Relaxed crystal structures

SbB3O6 (Cmc21), relaxed in r2SCAN:
{"group": "Cmc2_1", "cell": {"a": 7.618, "b": 13.828, "c": 4.92}, "sites": [["Sb", "4a", 0, 0.8852, 0.99], ["B", "4a", 0, 0.3085, 0.8263], ["B", "8b", 0.1557, 0.4014, 0.1704], ["O", "4a", 0, 0.2502, 0.6097], ["O", "4a", 0, 0.4316, 0.2853], ["O", "8b", 0.1538, 0.3407, 0.9441], ["O", "8b", 0.3163, 0.4273, 0.2627]]}

KVB2O6 (Cmc21), relaxed in r2SCAN:
{"group": "Cmc2_1", "cell": {"a": 7.374, "b": 8.202, "c": 8.953}, "sites": [["K", "4a", 0, 0.1322, 0.643], ["V", "4a", 0, 0.349, 0.0089], ["B", "8b", 0.1641, 0.2086, 0.2914], ["O", "4a", 0, 0.5404, 0.0291], ["O", "4a", 0, 0.1494, 0.3492], ["O", "8b", 0.1683, 0.2764, 0.1535], ["O", "8b", 0.3198, 0.1928, 0.3706]]}

CsVB2O6 (Cmc21), relaxed in r2SCAN:
{"group": "Cmc2_1", "cell": {"a": 7.251, "b": 10.291, "c": 8.926}, "sites": [["Cs", "4a", 0, 0.0372, 0.645], ["V", "4a", 0, 0.3006, 0.0131], ["B", "8b", 0.1654, 0.2744, 0.3217], ["O", "4a", 0, 0.4465, -0.0426], ["O", "4a", 0, 0.2385, 0.3904], ["O", "8b", 0.1726, 0.2982, 0.1727], ["O", "8b", 0.3217, 0.2858, 0.405]]}

NaVB2O6 (Cmc21), relaxed in r2SCAN:
{"group": "Cmc2_1", "cell": {"a": 7.297, "b": 9.327, "c": 8.871}, "sites": [["Na", "4a", 0, 0.2604, 0.635], ["V", "4a", 0, 0.3394, 0.0148], ["B", "8b", 0.1653, 0.225, 0.3], ["O", "4a", 0, 0.508, 0.0388], ["O", "4a", 0, 0.2017, 0.3739], ["O", "8b", 0.1736, 0.2733, 0.156], ["O", "8b", 0.3249, 0.1959, 0.3711]]}

KNbB2O6 (Cmc21), relaxed in r2SCAN:
{"group": "Cmc2_1", "cell": {"a": 7.576, "b": 8.638, "c": 9.011}, "sites": [["K", "4a", 0, 0.1454, 0.64], ["Nb", "4a", 0, 0.3705, 0.0113], ["B", "8b", 0.1609, 0.2103, 0.2921], ["O", "4a", 0, 0.5695, 0.0252], ["O", "4a", 0, 0.1445, 0.3373], ["O", "8b", 0.1687, 0.2991, 0.1685], ["O", "8b", 0.3097, 0.1784, 0.3707]]}

KTaB2O6 (Cmc21), relaxed in r2SCAN:
{"group": "Cmc2_1", "cell": {"a": 7.556, "b": 8.629, "c": 8.982}, "sites": [["K", "4a", 0, 0.1454, 0.64], ["Ta", "4a", 0, 0.3705, 0.0128], ["B", "8b", 0.1611, 0.2109, 0.2934], ["O", "4a", 0, 0.5721, 0.0251], ["O", "4a", 0, 0.1436, 0.3375], ["O", "8b", 0.1686, 0.3007, 0.17], ["O", "8b", 0.3104, 0.1794, 0.3723]]}

KTaB2O6 (Cmc21), relaxed in PBEsol:
{"group": "Cmc2_1", "cell": {"a": 7.575, "b": 8.866, "c": 9.101}, "sites": [["K", "4a", 0, 0.1687, 0.64], ["Ta", "4a", 0, 0.3611, 0.0154], ["B", "8b", 0.161, 0.2142, 0.2976], ["O", "4a", 0, 0.5576, 0.028], ["O", "4a", 0, 0.154, 0.3472], ["O", "8b", 0.1685, 0.2946, 0.1707], ["O", "8b", 0.3111, 0.1869, 0.3762]]}

RbNbB2O6 (Cmc21), relaxed in r2SCAN:
{"group": "Cmc2_1", "cell": {"a": 7.619, "b": 8.673, "c": 9.292}, "sites": [["Rb", "4a", 0, 0.126, 0.64], ["Nb", "4a", 0, 0.3536, 0.0099], ["B", "8b", 0.1608, 0.2089, 0.2918], ["O", "4a", 0, 0.5504, 0.0322], ["O", "4a", 0, 0.1539, 0.3446], ["O", "8b", 0.1675, 0.2767, 0.1607], ["O", "8b", 0.3089, 0.1876, 0.3714]]}

NaNbB2O6 (Cmc21), relaxed in r2SCAN:
{"group": "Cmc2_1", "cell": {"a": 7.421, "b": 9.841, "c": 9.13}, "sites": [["Na", "4a", 0, 0.2594, 0.635], ["Nb", "4a", 0, 0.3527, 0.0212], ["B", "8b", 0.1647, 0.2265, 0.3038], ["O", "4a", 0, 0.5273, 0.0426], ["O", "4a", 0, 0.201, 0.3711], ["O", "8b", 0.1777, 0.284, 0.1691], ["O", "8b", 0.317, 0.1891, 0.3746]]}

AgVB2O6 (Cmc21), relaxed in r2SCAN:
{"group": "Cmc2_1", "cell": {"a": 7.185, "b": 8.077, "c": 8.694}, "sites": [["Ag", "4a", 0, 0.1565, 0.638], ["V", "4a", 0, 0.3745, 0.0149], ["B", "8b", 0.1675, 0.2109, 0.2934], ["O", "4a", 0, 0.5711, 0.0228], ["O", "4a", 0, 0.1367, 0.3367], ["O", "8b", 0.1779, 0.3123, 0.1689], ["O", "8b", 0.3214, 0.1786, 0.3763]]}

KTaB2O6 (Pna21), relaxed in r2SCAN:
{"group": "Pna2_1", "cell": {"a": 7.685, "b": 7.349, "c": 9.339}, "sites": [["K", "4a", 0.0142, 0.2502, 0], ["Ta", "4a", 0.1593, 0.2596, 0.3939], ["B", "4a", 0.2837, 0.4251, 0.6807], ["B", "4a", 0.2336, 0.0935, 0.6837], ["O", "4a", 0.2743, 0.2575, 0.752], ["O", "4a", 0.4233, 0.1931, 0.3951], ["O", "4a", 0.2218, 0.4485, 0.5459], ["O", "4a", 0.1465, 0.0881, 0.5581], ["O", "4a", 0.212, 0.4387, 0.2466], ["O", "4a", 0.1379, 0.0623, 0.254]]}
